Relaxed structures: TiN(001) on AlF3(11−20) (rhombohedral trifluoride structure)

The metal film is strained to fit the substrate, and the learned potential PET-MAD placed it. DFT then relaxed the substrate's upper half and the film's two nearest planes, with the rest of the film rigid.

The substrate's slab alone (24 Al and 72 F atoms), relaxed in r2SCAN+rVV10:
96
Lattice="-6.65 4.9942 0 -7.5012 -9.9883 0 0 0 29.6468" pbc="T T F"
F -6.75 -5.866 5.501
F -11.153 -4.122 5.5
F -4.22 -4.122 5.5
F -6.466 -0.872 5.501
F -3.936 0.873 5.5
F -6.182 4.122 5.501
F -8.951 -4.994 6.392
F -8.668 0 6.392
F -1.734 0 6.392
Al -7.205 -5.051 6.851
Al -10.698 -4.937 6.85
Al -3.765 -4.937 6.85
Al -6.921 -0.057 6.851
Al -3.481 0.057 6.85
Al -6.637 4.937 6.851
F -12.418 -4.995 7.477
F -5.485 -4.995 7.477
F -5.201 0 7.477
F -7.709 -8.458 7.646
F -10.477 -6.525 7.646
F -7.426 -3.464 7.646
F -10.193 -1.53 7.646
F -3.259 -1.53 7.646
F -7.142 1.531 7.646
F -7.651 -6.025 8.249
F -10.252 -3.963 8.248
F -3.318 -3.963 8.248
F -7.367 -1.031 8.249
F -3.035 1.031 8.248
F -7.083 3.963 8.249
F -5.626 -7.491 8.707
F -5.343 -2.497 8.707
F -5.059 2.497 8.707
Al -10.833 -7.463 9.167
Al -7.353 -7.519 9.167
Al -10.549 -2.469 9.167
Al -7.069 -2.525 9.167
Al -3.616 -2.469 9.167
Al -6.786 2.47 9.167
F -9.093 -7.491 9.636
F -8.809 -2.497 9.636
F -1.876 -2.497 9.636
F -7.094 -8.992 10.129
F -11.092 -5.99 10.129
F -6.81 -3.998 10.129
F -10.808 -0.996 10.129
F -3.874 -0.996 10.129
F -6.526 0.996 10.129
F -6.976 -6.521 10.637
F -10.928 -3.468 10.635
F -3.995 -3.468 10.635
F -6.692 -1.527 10.636
F -3.711 1.527 10.635
F -6.408 3.467 10.636
F -8.949 -4.99 11.109
F -8.667 0.002 11.104
F -1.732 0.003 11.105
Al -10.688 -4.963 11.577
Al -7.211 -5.027 11.579
Al -3.754 -4.962 11.577
Al -6.929 -0.03 11.576
Al -3.471 0.033 11.576
Al -6.645 4.961 11.578
F -12.418 -4.998 12.027
F -5.483 -4.999 12.028
F -5.2 -0.002 12.027
F -7.792 -8.53 12.502
F -10.388 -6.461 12.49
F -7.501 -3.54 12.514
F -10.106 -1.465 12.491
F -3.17 -1.467 12.485
F -7.226 1.463 12.496
F -7.566 -5.963 13.106
F -10.338 -4.032 13.103
F -3.401 -4.029 13.103
F -7.285 -0.961 13.101
F -3.118 0.965 13.102
F -6.998 4.027 13.105
F -12.277 -2.505 13.264
F -5.342 -2.505 13.258
F -5.058 2.494 13.266
Al -7.346 -7.551 13.896
Al -10.84 -7.43 13.89
Al -7.06 -2.542 13.899
Al -10.556 -2.438 13.889
Al -3.622 -2.432 13.886
Al -6.779 2.436 13.895
F -8.812 -2.507 14.35
F -9.095 -7.499 14.356
F -8.527 2.493 14.355
F -11.291 -6.572 15.218
F -11.011 -1.589 15.223
F -4.07 -1.558 15.205
F -6.319 1.608 15.241
F -6.884 -8.349 15.256
F -6.589 -3.266 15.297

The substrate's slab alone (24 Al and 72 F atoms), relaxed in r2SCAN+rVV10:
96
Lattice="-6.65 4.9942 0 -7.5012 -9.9883 0 0 0 29.6468" pbc="T T F"
F -6.75 -5.866 5.501
F -11.153 -4.122 5.5
F -4.22 -4.122 5.5
F -6.466 -0.872 5.501
F -3.936 0.873 5.5
F -6.182 4.122 5.501
F -8.951 -4.994 6.392
F -8.668 0 6.392
F -1.734 0 6.392
Al -7.205 -5.051 6.851
Al -10.698 -4.937 6.85
Al -3.765 -4.937 6.85
Al -6.921 -0.057 6.851
Al -3.481 0.057 6.85
Al -6.637 4.937 6.851
F -12.418 -4.995 7.477
F -5.485 -4.995 7.477
F -5.201 0 7.477
F -7.709 -8.458 7.646
F -10.477 -6.525 7.646
F -7.426 -3.464 7.646
F -10.193 -1.53 7.646
F -3.259 -1.53 7.646
F -7.142 1.531 7.646
F -7.651 -6.025 8.249
F -10.252 -3.963 8.248
F -3.318 -3.963 8.248
F -7.367 -1.031 8.249
F -3.035 1.031 8.248
F -7.083 3.963 8.249
F -5.626 -7.491 8.707
F -5.343 -2.497 8.707
F -5.059 2.497 8.707
Al -10.833 -7.463 9.167
Al -7.353 -7.519 9.167
Al -10.549 -2.469 9.167
Al -7.069 -2.525 9.167
Al -3.616 -2.469 9.167
Al -6.786 2.47 9.167
F -9.093 -7.491 9.636
F -8.809 -2.497 9.636
F -1.876 -2.497 9.636
F -7.094 -8.992 10.129
F -11.092 -5.99 10.129
F -6.81 -3.998 10.129
F -10.808 -0.996 10.129
F -3.874 -0.996 10.129
F -6.526 0.996 10.129
F -6.976 -6.522 10.637
F -10.926 -3.466 10.637
F -3.992 -3.466 10.637
F -6.693 -1.528 10.637
F -3.709 1.528 10.637
F -6.409 3.466 10.637
F -8.951 -4.995 11.107
F -8.668 0 11.107
F -1.734 0 11.107
Al -10.689 -4.963 11.578
Al -7.213 -5.026 11.578
Al -3.755 -4.963 11.578
Al -6.93 -0.032 11.578
Al -3.472 0.032 11.578
Al -6.646 4.962 11.578
F -12.418 -4.994 12.027
F -5.484 -4.994 12.027
F -5.201 0 12.027
F -7.794 -8.526 12.497
F -10.393 -6.456 12.498
F -7.51 -3.532 12.497
F -10.109 -1.462 12.498
F -3.175 -1.462 12.498
F -7.226 1.462 12.497
F -7.566 -5.959 13.104
F -10.336 -4.029 13.105
F -3.402 -4.029 13.105
F -7.282 -0.965 13.104
F -3.118 0.965 13.105
F -6.999 4.029 13.104
F -5.626 -7.491 13.266
F -5.342 -2.497 13.266
F -5.059 2.497 13.266
Al -7.346 -7.551 13.893
Al -10.84 -7.433 13.894
Al -7.062 -2.556 13.893
Al -10.556 -2.439 13.894
Al -3.622 -2.439 13.894
Al -6.778 2.438 13.893
F -9.093 -7.491 14.355
F -8.809 -2.497 14.355
F -1.875 -2.497 14.355
F -6.889 -8.377 15.238
F -11.298 -6.612 15.241
F -6.605 -3.383 15.238
F -11.014 -1.617 15.241
F -4.08 -1.617 15.241
F -6.322 1.612 15.238

The strained film alone (48 N and 48 Ti atoms), relaxed in r2SCAN+rVV10:
96
Lattice="-6.65 4.9942 0 -7.5012 -9.9883 0 0 0 29.6468" pbc="T T F"
N -8.309 -7.035 17.432
N -5.396 -6.619 17.432
N -11.634 -4.538 17.432
N -8.722 -4.122 17.432
N -5.809 -3.706 17.432
N -2.896 -3.29 17.432
N -9.134 -1.209 17.432
N -6.221 -0.792 17.432
N -3.308 -0.376 17.432
N -0.396 0.04 17.432
N -6.633 2.121 17.432
N -3.721 2.537 17.432
Ti -6.647 -8.284 17.595
Ti -9.972 -5.787 17.595
Ti -7.059 -5.37 17.595
Ti -4.146 -4.954 17.595
Ti -10.384 -2.873 17.595
Ti -7.471 -2.457 17.595
Ti -4.559 -2.041 17.595
Ti -1.646 -1.625 17.595
Ti -7.884 0.456 17.595
Ti -4.971 0.872 17.595
Ti -2.058 1.289 17.595
Ti -5.383 3.786 17.595
N -6.647 -8.284 19.606
Ti -8.309 -7.035 19.61
Ti -5.397 -6.619 19.61
N -9.972 -5.786 19.606
N -7.059 -5.37 19.606
N -4.146 -4.954 19.606
Ti -11.634 -4.538 19.61
Ti -8.722 -4.122 19.61
Ti -5.809 -3.705 19.61
Ti -2.896 -3.289 19.61
N -10.384 -2.873 19.606
N -7.471 -2.457 19.606
N -4.559 -2.041 19.606
N -1.646 -1.625 19.606
Ti -9.134 -1.208 19.61
Ti -6.221 -0.792 19.61
Ti -3.308 -0.376 19.61
Ti -0.396 0.04 19.61
N -7.884 0.456 19.606
N -4.971 0.872 19.606
N -2.058 1.289 19.606
Ti -6.633 2.121 19.61
Ti -3.721 2.537 19.61
N -5.383 3.786 19.606
Ti -6.647 -8.284 21.745
N -8.31 -7.035 21.745
N -5.397 -6.619 21.745
Ti -9.973 -5.787 21.745
Ti -7.06 -5.371 21.745
Ti -4.147 -4.955 21.745
N -11.635 -4.538 21.745
N -8.722 -4.122 21.745
N -5.81 -3.706 21.745
N -2.897 -3.29 21.745
Ti -10.385 -2.874 21.745
Ti -7.472 -2.457 21.745
Ti -4.559 -2.041 21.745
Ti -1.647 -1.625 21.745
N -9.135 -1.209 21.745
N -6.222 -0.793 21.745
N -3.309 -0.377 21.745
N -0.396 0.04 21.745
Ti -7.884 0.456 21.745
Ti -4.972 0.872 21.745
Ti -2.059 1.288 21.745
N -6.634 2.121 21.745
N -3.721 2.537 21.745
Ti -5.384 3.785 21.745
N -6.647 -8.284 23.858
Ti -8.31 -7.035 23.858
Ti -5.397 -6.619 23.858
N -9.973 -5.787 23.858
N -7.06 -5.371 23.858
N -4.147 -4.955 23.858
Ti -11.635 -4.538 23.858
Ti -8.722 -4.122 23.858
Ti -5.81 -3.706 23.858
Ti -2.897 -3.29 23.858
N -10.385 -2.874 23.858
N -7.472 -2.457 23.858
N -4.559 -2.041 23.858
N -1.647 -1.625 23.858
Ti -9.135 -1.209 23.858
Ti -6.222 -0.793 23.858
Ti -3.309 -0.377 23.858
Ti -0.397 0.04 23.858
N -7.884 0.456 23.858
N -4.972 0.872 23.858
N -2.059 1.288 23.858
Ti -6.634 2.12 23.858
Ti -3.721 2.537 23.858
N -5.384 3.785 23.858
